Relaxed crystal structures

BaB2S3O13 (Pnma), relaxed in r2SCAN:
{"group": "Pnma", "cell": {"a": 17.283, "b": 12.519, "c": 4.438}, "sites": [["Ba", "4c", 0.2166, 0.25, 0.0256], ["B", "8d", 0.0816, 0.6502, 0.5624], ["S", "4c", 0.0449, 0.25, 0.6381], ["S", "8d", 0.1497, 0.564, 0.0566], ["O", "4c", 0.0473, 0.25, 0.96], ["O", "4c", 0.1218, 0.25, 0.5081], ["O", "4c", 0.3813, 0.25, 0.0319], ["O", "8d", 0.0013, 0.1526, 0.5199], ["O", "8d", 0.0808, 0.6067, 0.8793], ["O", "8d", 0.1215, 0.5654, 0.3826], ["O", "8d", 0.165, 0.0453, 0.9824], ["O", "8d", 0.2152, 0.6356, 0.0225]]}

Ba2B10O17 (P-1), relaxed in r2SCAN:
{"group": "P-1", "cell": {"a": 6.732, "b": 9.926, "c": 10.116, "alpha": 76.09, "beta": 82.74, "gamma": 72.88}, "sites": [["Ba", "2i", 0.2279, 0.4775, 0.2097], ["Ba", "2i", 0.2477, 0.0219, 0.278], ["B", "2i", 0.0142, 0.7686, 0.4742], ["B", "2i", 0.1356, 0.2497, 0.9798], ["B", "2i", 0.2164, 0.7069, 0.8839], ["B", "2i", 0.2365, 0.5045, 0.5308], ["B", "2i", 0.247, 0.1071, 0.6979], ["B", "2i", 0.2698, 0.9905, 0.9532], ["B", "2i", 0.2727, 0.7991, 0.6299], ["B", "2i", 0.3008, 0.3894, 0.7828], ["B", "2i", 0.3577, 0.2436, 0.4765], ["B", "2i", 0.5038, 0.729, 0.0108], ["O", "2i", 0.0509, 0.1337, 0.6602], ["O", "2i", 0.0706, 0.6654, 0.9774], ["O", "2i", 0.1343, 0.0976, 0.0087], ["O", "2i", 0.121, 0.6242, 0.4482], ["O", "2i", 0.1603, 0.3117, 0.8327], ["O", "2i", 0.1564, 0.7767, 0.7538], ["O", "2i", 0.1668, 0.2311, 0.4301], ["O", "2i", 0.1674, 0.8293, 0.5153], ["O", "2i", 0.2491, 0.498, 0.6675], ["O", "2i", 0.2949, 0.2629, 0.0552], ["O", "2i", 0.3216, 0.0087, 0.8155], ["O", "2i", 0.3642, 0.8659, 0.0396], ["O", "2i", 0.3462, 0.3953, 0.4693], ["O", "2i", 0.3976, 0.1577, 0.6145], ["O", "2i", 0.4157, 0.6702, 0.9194], ["O", "2i", 0.4742, 0.8022, 0.6258], ["O", "2i", 0.469, 0.374, 0.8519]]}

Ba(O2)2 (C2/c), relaxed in r2SCAN:
{"group": "C2/c", "cell": {"a": 5.113, "b": 8.391, "c": 6.74, "beta": 91.89}, "sites": [["Ba", "4e", 0, 0.149, 0.25], ["O", "8f", 0.0636, 0.1685, 0.6617], ["O", "8f", 0.0909, 0.4586, 0.0419]]}

BaB2O4 (R3c), relaxed in r2SCAN:
{"group": "R3c", "cell": {"a": 12.57, "c": 12.701}, "sites": [["Ba", "18b", 0.0032, 0.3601, 0], ["B", "18b", 0.1232, 0.0221, 0.1382], ["B", "18b", 0.1296, 0.0426, 0.8761], ["O", "18b", 0.0218, 0.1186, 0.6357], ["O", "18b", 0.0413, 0.1241, 0.3782], ["O", "18b", 0.1417, 0.4288, 0.8116], ["O", "18b", 0.1696, 0.4177, 0.5374]]}

Ba2B2O5 (P21/c), relaxed in r2SCAN:
{"group": "P2_1/c", "cell": {"a": 8.467, "b": 5.517, "c": 12.229, "beta": 92.04}, "sites": [["Ba", "4e", 0.1164, 0.0337, 0.3661], ["Ba", "4e", 0.3793, 0.5761, 0.1531], ["B", "4e", 0.1604, 0.0334, 0.079], ["B", "4e", 0.3354, 0.5598, 0.4048], ["O", "4e", 0.1056, 0.6103, 0.6598], ["O", "4e", 0.1483, 0.2222, 0.5731], ["O", "4e", 0.2433, 0.6033, 0.4982], ["O", "4e", 0.3555, 0.1615, 0.8603], ["O", "4e", 0.3904, 0.7329, 0.8586]]}
